Relaxed surfaces of AlSc4P5 (I4/m)

Miller indices refer to the conventional cell with roughly a = 8.3 Å, c = 5.3 Å. A slab's termination, or an adsorbate's site, needn't be the most stable one. Unless it was free, the lattice is the bulk crystal's, which may come from another functional.

A (310) slab (4 Al, 20 P and 16 Sc atoms), relaxed in r2SCAN:
40
Lattice="5.2945 0 0 2.6472 13.1719 0 0 0 22.9639" pbc="T T F"
P 5.294 0.119 7.406
P 5.294 5.144 7.449
P 2.647 7.901 7.434
P 2.647 2.638 7.465
P 5.294 10.527 7.464
Sc 2.647 0.026 7.588
Sc 5.294 7.85 7.602
Sc 2.647 10.566 7.614
Sc 2.647 5.249 7.671
Al 5.294 2.632 7.821
Al 5.294 10.545 9.982
Sc 5.294 0.008 10.112
Sc 2.647 2.612 10.118
Sc 2.647 7.896 10.13
P 5.294 2.642 10.214
Sc 5.294 5.284 10.151
P 5.294 7.977 10.17
P 2.647 10.539 10.161
P 5.294 13.099 10.156
P 2.647 5.259 10.285
P 5.294 10.548 12.679
P 2.647 13.164 12.75
Sc 2.647 0.022 12.846
P 2.647 2.707 12.808
P 5.294 5.268 12.803
P 2.647 7.829 12.794
Sc 5.294 7.91 12.834
Sc 2.647 10.522 12.813
Sc 5.294 2.626 12.852
Al 2.647 5.261 12.982
Al 0 0.002 15.143
Sc 5.294 5.241 15.349
Sc 5.294 10.557 15.293
Sc 2.647 2.608 15.375
Sc 2.647 7.956 15.361
P 2.647 5.28 15.5
P 5.294 7.905 15.53
P 2.647 10.662 15.515
P 5.294 13.169 15.498
P 5.294 2.515 15.558

A (001) slab (4 Al, 20 P and 16 Sc atoms), relaxed in r2SCAN with the first 20 atoms held:
40
Lattice="8.3307 0 0 0 8.3307 0 0 0 22.8417" pbc="T T F"
P 0 0 10.097
Sc 5.828 0.802 10.097
P 3.353 1.744 10.097
Sc 0.802 2.503 10.097
P 6.587 3.353 10.097
Al 4.165 4.165 10.097
P 1.744 4.977 10.097
Sc 7.529 5.828 10.097
P 4.977 6.587 10.097
Sc 2.503 7.529 10.097
Al 0 0 12.744
P 5.909 0.812 12.744
Sc 3.363 1.663 12.744
P 0.812 2.421 12.744
Sc 6.668 3.363 12.744
P 4.165 4.165 12.744
Sc 1.663 4.967 12.744
P 7.519 5.909 12.744
Sc 4.967 6.668 12.744
P 2.421 7.519 12.744
P 5.912 0.817 7.387
P 0.817 2.419 7.387
P 4.165 4.165 7.441
P 7.513 5.912 7.387
P 2.419 7.513 7.387
Sc 3.379 1.656 7.53
Sc 6.675 3.379 7.53
Sc 1.656 4.952 7.53
Sc 4.952 6.675 7.53
Al 0 0 7.705
Al 4.165 4.165 15.137
Sc 5.821 0.787 15.312
Sc 0.787 2.51 15.312
Sc 7.544 5.821 15.312
Sc 2.51 7.544 15.312
P 0 0 15.4
P 3.348 1.746 15.454
P 6.584 3.348 15.454
P 1.746 4.983 15.454
P 4.983 6.584 15.454
